Relaxed crystal structures

Er4MgCo (F-43m), relaxed in r2SCAN:
{"group": "F-43m", "cell": {"a": 13.362}, "sites": [["Er", "16e", 0.0933, 0.0933, 0.0933], ["Er", "24f", 0.3119, 0, 0], ["Er", "24g", 0.5638, 0.25, 0.25], ["Mg", "16e", 0.3289, 0.3289, 0.3289], ["Co", "16e", 0.8902, 0.8902, 0.8902]]}

Mg3VCoNi (F-43m), relaxed in r2SCAN:
{"group": "F-43m", "cell": {"a": 11.421}, "sites": [["V", "16e", 0.1227, 0.1227, 0.1227], ["Mg", "24f", 0.3057, 0, 0], ["Mg", "24g", 0.5548, 0.25, 0.25], ["Ni", "16e", 0.3279, 0.3279, 0.3279], ["Co", "16e", 0.9221, 0.9221, 0.9221]]}

Mg4CoNi (F-43m), relaxed in r2SCAN:
{"group": "F-43m", "cell": {"a": 11.793}, "sites": [["Mg", "16e", 0.1307, 0.1307, 0.1307], ["Mg", "24f", 0.3086, 0, 0], ["Mg", "24g", 0.5554, 0.25, 0.25], ["Ni", "16e", 0.3353, 0.3353, 0.3353], ["Co", "16e", 0.9271, 0.9271, 0.9271]]}

Mg3NbFeCo (F-43m), relaxed in r2SCAN:
{"group": "F-43m", "cell": {"a": 11.865}, "sites": [["Nb", "16e", 0.1215, 0.1215, 0.1215], ["Mg", "24f", 0.3059, 0, 0], ["Mg", "24g", 0.5564, 0.25, 0.25], ["Fe", "16e", 0.3274, 0.3274, 0.3274], ["Co", "16e", 0.9189, 0.9189, 0.9189]]}

Mg3MnCoNi (F-43m), relaxed in r2SCAN:
{"group": "F-43m", "cell": {"a": 11.49}, "sites": [["Mn", "16e", 0.1269, 0.1269, 0.1269], ["Mg", "24f", 0.3007, 0, 0], ["Mg", "24g", 0.5519, 0.25, 0.25], ["Ni", "16e", 0.33, 0.33, 0.33], ["Co", "16e", 0.9239, 0.9239, 0.9239]]}

Mg3VNiCu (F-43m), relaxed in r2SCAN:
{"group": "F-43m", "cell": {"a": 11.589}, "sites": [["V", "16e", 0.1278, 0.1278, 0.1278], ["Mg", "24f", 0.306, 0, 0], ["Mg", "24g", 0.5528, 0.25, 0.25], ["Ni", "16e", 0.3285, 0.3285, 0.3285], ["Cu", "16e", 0.9194, 0.9194, 0.9194]]}

Er4MgMn (F-43m), relaxed in r2SCAN:
{"group": "F-43m", "cell": {"a": 13.711}, "sites": [["Er", "16e", 0.1032, 0.1032, 0.1032], ["Er", "24f", 0.3111, 0, 0], ["Er", "24g", 0.5642, 0.25, 0.25], ["Mg", "16e", 0.3301, 0.3301, 0.3301], ["Mn", "16e", 0.894, 0.894, 0.894]]}

Sc4MgMn (F-43m), relaxed in r2SCAN:
{"group": "F-43m", "cell": {"a": 13.01}, "sites": [["Sc", "16e", 0.1066, 0.1066, 0.1066], ["Sc", "24f", 0.3017, 0, 0], ["Sc", "24g", 0.5666, 0.25, 0.25], ["Mg", "16e", 0.3328, 0.3328, 0.3328], ["Mn", "16e", 0.899, 0.899, 0.899]]}

Sc4MgMn (F-43m), relaxed in PBEsol:
{"group": "F-43m", "cell": {"a": 12.607}, "sites": [["Sc", "16e", 0.0911, 0.0911, 0.0911], ["Sc", "24f", 0.3011, 0, 0], ["Sc", "24g", 0.5647, 0.25, 0.25], ["Mg", "16e", 0.3318, 0.3318, 0.3318], ["Mn", "16e", 0.8858, 0.8858, 0.8858]]}

Sc3MgFeCo (R3m), relaxed in r2SCAN:
{"group": "R3m", "cell": {"a": 8.745, "c": 20.45}, "sites": [["Sc", "9b", 0.1263, 0.8737, 0], ["Sc", "9b", 0.1302, 0.8698, 0.7511], ["Sc", "9b", 0.2009, 0.7991, 0.5416], ["Sc", "9b", 0.2052, 0.7948, 0.2928], ["Mg", "3a", 0, 0, 0.3405], ["Mg", "9b", 0.1781, 0.8219, 0.1435], ["Fe", "3a", 0, 0, 0.1173], ["Fe", "9b", 0.2394, 0.7606, 0.8849], ["Co", "3a", 0, 0, 0.5334], ["Co", "9b", 0.144, 0.856, 0.4152]]}

Sc3MgFeCo (R3m), no spin, relaxed in r2SCAN:
{"group": "R3m", "cell": {"a": 8.563, "c": 20.252}, "sites": [["Sc", "9b", 0.1293, 0.8707, 0], ["Sc", "9b", 0.1349, 0.8651, 0.7574], ["Sc", "9b", 0.2032, 0.7968, 0.5434], ["Sc", "9b", 0.2014, 0.7986, 0.2927], ["Mg", "3a", 0, 0, 0.3336], ["Mg", "9b", 0.1776, 0.8224, 0.147], ["Fe", "3a", 0, 0, 0.1368], ["Fe", "9b", 0.2332, 0.7668, 0.8875], ["Co", "3a", 0, 0, 0.5386], ["Co", "9b", 0.1404, 0.8596, 0.4132]]}

Ca4MgCo (F-43m), relaxed in PBEsol:
{"group": "F-43m", "cell": {"a": 14.041}, "sites": [["Ca", "16e", 0.0909, 0.0909, 0.0909], ["Ca", "24f", 0.3002, 0, 0], ["Ca", "24g", 0.5622, 0.25, 0.25], ["Mg", "16e", 0.3279, 0.3279, 0.3279], ["Co", "16e", 0.887, 0.887, 0.887]]}

Y4MgFe (F-43m), relaxed in r2SCAN:
{"group": "F-43m", "cell": {"a": 13.849}, "sites": [["Y", "16e", 0.0985, 0.0985, 0.0985], ["Y", "24f", 0.3121, 0, 0], ["Y", "24g", 0.5619, 0.25, 0.25], ["Mg", "16e", 0.3288, 0.3288, 0.3288], ["Fe", "16e", 0.89, 0.89, 0.89]]}
